Cubic Cd3SbBr3 from first principles

Cd3SbBr3 was built from Ca3SbBr3 (Pm-3m; itself a constructed crystal) by replacing Ca by Cd.

Structure relaxed by r2SCAN in the program VASP. Relaxed separately: PBEsol (VASP), the machine-learned potential SevenNet-0 and LDA (Quantum ESPRESSO).

Computing times, on virtual CPUs of a shared Intel Xeon server
Method | k-points | One run
r2SCAN (VASP) | 7×7×7 | not given
PBEsol (VASP) | 7×7×7 | not given
LDA (Quantum ESPRESSO) | 7×7×7 | 2.5 min on 2 CPUs
mBEEF (VASP) | 7×7×7 | not given
HSE06 (VASP) | 4×4×4 | not given
HSEsol (VASP) | 4×4×4 | not given
SevenNet-0 | n/a | under 1 s on 1 CPU
One run is the wall time to compute the 7-atom cell from scratch, at fixed geometry with those k-points, plus any analysis of its bands, orbitals and charges, which differs between methods.

The formation energy's elemental references include the Br2 molecule. Optical values are for the mean permittivity over polarisations, from direct transitions, broadened by 0.1 eV or more, and lack excitons, local fields and phonons. They have a k-mesh of their own (12×12×12), which can leave them a few per cent off. Free electrons have Gaussian fillings of 0.2 eV here, and an assumed damping of 0.1 eV. In tests on known metals, the reflectance of orange or red light was typically 5 points off, but up to 30 in coloured ones such as copper and gold. In tests on known crystals, the index and extinction at 193 nm were typically 0.1 off, and at times 0.6. The density of states is a broadened average over interpolated bands, and can be 20% or more from the value at the Fermi level itself.

The crystal is cubic (Pm-3m). Its primitive cell in fractional coordinates:
a, b, c = 5.843, 5.843, 5.843 Å; α, β, γ = 90°, 90°, 90°
Cd 0 0.5 0.5
Cd 0.5 0 0.5
Cd 0.5 0.5 0
Br 0.5 0 0
Br 0 0.5 0
Br 0 0 0.5
Sb 0.5 0.5 0.5

At 0 K, SevenNet-0 finds a vibration that is very soft or unstable.

Property | r2SCAN | PBEsol | SevenNet-0 | LDA
Formation energy (eV/atom) | −0.701 | −0.551 | −0.616 | −0.633
Volume per atom (Å³) | 28.50 | 27.58 | 29.73 | 26.49
Reflectance at 589 nm (%) | 26.6 | 29.6 | n/a | n/a
Refractive index at 589 nm | 2.87 | 2.88 | n/a | n/a
Extinction coefficient at 193 nm | 1.15 | 1.20 | n/a | n/a
Bulk modulus (GPa) | n/a | 47 | 43 | n/a
Density of states within 0.4 eV of E_F (states/eV per atom) | 0.15 | 0.21 | n/a | 0.21
Shear modulus (GPa) | n/a | 18 | 16 | n/a
Debye temperature from elasticity (K) | n/a | 193 | 183 | n/a

It has no band gap in r2SCAN.